Relaxed crystal structures

HgTe (P3121), relaxed in r2SCAN+rVV10:
{"group": "P3_121", "cell": {"a": 4.558, "c": 10.283}, "sites": [["Hg", "3a", 0.6626, 0, "1/3"], ["Te", "3b", 0.5305, 0, "5/6"]]}

HgCd3Te4 (Amm2), relaxed in r2SCAN+rVV10:
{"group": "Amm2", "cell": {"a": 4.655, "b": 11.176, "c": 11.222}, "sites": [["Hg", "2b", 0.5, 0, 0.164], ["Cd", "2b", 0.5, 0, 0.812], ["Cd", "4d", 0, 0.1754, 0.488], ["Te", "2a", 0, 0, 0.3019], ["Te", "2a", 0, 0, 0.6734], ["Te", "4e", 0.5, 0.186, -0.0136]]}

CdTe (P42/mnm), relaxed in r2SCAN+rVV10:
{"group": "P4_2/mnm", "cell": {"a": 7.908, "c": 4.658}, "sites": [["Cd", "4f", 0.1742, 0.1742, 0], ["Te", "4g", 0.1871, 0.8129, 0]]}

HgCd6Te7 (R3), relaxed in r2SCAN+rVV10:
{"group": "R3", "cell": {"a": 12.195, "c": 11.29}, "sites": [["Hg", "3a", 0, 0, 0], ["Cd", "9b", 0.4287, 0.1431, 0], ["Cd", "9b", 0.5716, 0.8574, 0], ["Te", "3a", 0, 0, 0.2506], ["Te", "9b", 0.428, 0.1424, 0.2498], ["Te", "9b", 0.5714, 0.8571, 0.2499]]}

HgCd5Te6 (P31m), relaxed in r2SCAN+rVV10:
{"group": "P31m", "cell": {"a": 7.971, "c": 7.558}, "sites": [["Hg", "1a", 0, 0, 0], ["Cd", "2b", "1/3", "2/3", -0.0009], ["Cd", "3c", 0.3336, 0, 0.4986], ["Te", "1a", 0, 0, 0.3744], ["Te", "2b", "1/3", "2/3", 0.3727], ["Te", "3c", 0.3339, 0, 0.8726]]}

CdTe2 (Pa-3), relaxed in r2SCAN+rVV10:
{"group": "Pa-3", "cell": {"a": 7.173}, "sites": [["Cd", "4a", 0, 0, 0], ["Te", "8c", 0.3892, 0.3892, 0.3892]]}

HgCd3Te8 (R-3), relaxed in r2SCAN+rVV10:
{"group": "R-3", "cell": {"a": 10.153, "c": 12.478}, "sites": [["Hg", "3a", 0, 0, 0], ["Cd", "9e", 0.5, 0, 0], ["Te", "6c", 0, 0, 0.3895], ["Te", "18f", 0.9093, 0.3147, 0.2021]]}
